Relaxed structures: Zn0.6875Cd0.3125Se/Zn0.5625Cd0.1875Mg0.25S0.4375Se0.125Te0.4375 on Zn0.75Cd0.25Se(001)

Each layer is strained to the substrate's lattice, and an alloy is one quasirandom cell.

Bulk Zn0.5625Cd0.1875Mg0.25S0.4375Se0.125Te0.4375, strained in its (001) plane (3 Cd, 4 Mg, 7 S, 2 Se, 7 Te and 9 Zn atoms), relaxed in r2SCAN+rVV10:
32
Lattice="8.1515 0 0 0 8.1515 0 0 0 12" pbc="T T T"
Mg 0.056 0.178 0.517
Zn 3.989 8.061 0.528
Zn 3.955 4.15 0.764
Mg 0.118 3.918 0.911
Se 6.005 4.107 2.138
Te 6.039 8.1 2.123
Te 2.093 0.047 2.309
S 2.159 4.022 2.286
Zn 2.061 5.926 3.618
Zn 6.054 6.01 3.657
Zn 2.225 2.221 3.801
Cd 5.907 2.101 3.874
Te 0.002 6.001 5.186
Te 0.121 2.101 5.333
Te 4.034 6.083 5.291
S 3.907 2.114 5.432
Zn 3.898 0.149 6.707
Zn 4.043 3.981 6.858
Mg 0.292 8.06 6.92
Zn 0.033 4.108 6.987
S 6.07 4.036 8.089
Te 6.037 0.051 8.18
S 2.099 4.126 8.24
S 2.22 8.113 8.372
Zn 2.226 6.061 9.602
Mg 2.05 2.096 9.667
Cd 5.882 5.942 9.748
Cd 6.128 2.23 9.877
Te 0.121 6.013 11.135
S 0.134 2.173 11.196
S 3.887 6.035 11.299
Se 3.972 2.111 11.358

A superlattice of the two layers (10 Cd, 6 Mg, 9 S, 27 Se, 12 Te and 32 Zn atoms), relaxed in r2SCAN:
96
Lattice="8.1515 0 0 0 8.1515 0 0 0 35.484" pbc="T T T"
Cd 4.054 0.109 0.748
Zn 4.051 3.999 0.842
Zn 0.007 8.133 0.814
Zn 8.134 4.094 0.936
Se 6.203 0.001 2.275
Se 2.041 4.079 2.285
Se 6.074 4.068 2.283
Se 1.933 8.147 2.294
Zn 1.993 2.033 3.651
Zn 6.145 2.025 3.659
Zn 2.015 6.12 3.662
Zn 6.122 6.123 3.672
Se 4.064 1.937 4.96
Se 4.055 6.221 5.011
Se 8.151 2.047 5.074
Se 0.009 6.108 5.089
Zn 0.02 0.017 6.469
Zn 4.044 0.028 6.48
Zn 0.017 4.064 6.466
Cd 4.033 4.059 6.5
Se 6.113 0.005 7.806
Se 2.024 0.112 7.918
Se 6.23 4.078 7.908
Se 1.896 3.974 8.019
Zn 1.974 2.023 9.494
Cd 6.166 2.012 9.504
Cd 1.974 6.147 9.484
Cd 6.183 6.147 9.493
Se 3.964 2.121 10.927
Se 4.078 6.02 11.032
Se 0.101 1.994 11.107
Se 0.003 6.141 11.223
Zn 4.056 4.045 12.441
Cd 4.073 0.025 12.504
Zn 0.019 4.04 12.499
Zn 0.019 0.022 12.591
Se 6.09 4.041 13.841
Se 2.062 4.054 13.868
Se 6.196 0.002 14.046
Se 1.967 8.146 14.059
Zn 2.061 2.085 15.332
Zn 6.092 2.092 15.338
Zn 2.036 6.037 15.314
Zn 6.114 6.028 15.315
Se 4.07 2.082 16.748
Se 0.007 2.155 16.668
Se 0.011 5.986 16.685
Se 4.062 6.041 16.718
Mg 0.049 0.005 17.959
Zn 4.057 8.126 18.031
Zn 4.033 4.075 18.236
Mg 0.083 4.053 18.357
Te 6.081 8.094 19.639
Te 2.102 0.033 19.737
S 2.165 4.021 19.691
Se 6.026 4.092 19.663
Zn 2.084 5.914 21.054
Zn 2.212 2.22 21.226
Zn 6.042 6.006 21.156
Cd 5.948 2.086 21.384
Te 0.022 5.992 22.639
Te 0.158 2.094 22.819
Te 4.02 6.074 22.768
S 3.9 2.109 22.873
Zn 3.885 0.151 24.16
Zn 4.041 3.965 24.32
Zn 0.038 4.109 24.45
Mg 0.294 8.043 24.38
S 6.072 4.035 25.549
Te 6.033 0.05 25.624
S 2.104 4.122 25.706
S 2.216 8.115 25.829
Mg 2.055 2.093 27.118
Zn 2.224 6.063 27.052
Cd 5.881 5.948 27.205
Cd 6.117 2.221 27.332
S 0.139 2.176 28.629
Te 0.125 6.042 28.581
Se 3.961 2.116 28.82
S 3.88 6.037 28.752
Mg 0.068 0.204 29.968
Zn 3.978 8.061 29.98
Zn 3.929 4.161 30.229
Mg 0.141 3.929 30.316
Se 6.036 4.128 31.517
Te 6.044 8.1 31.55
Te 2.089 0.063 31.775
S 2.122 4.041 31.762
Zn 2.03 5.957 33.1
Zn 6.129 5.997 33.065
Cd 5.91 2.14 33.245
Zn 2.205 2.227 33.282
Te 4.09 5.994 34.662
Te 8.141 6.065 34.715
Te 0.062 2.087 34.793
S 3.95 2.211 34.825
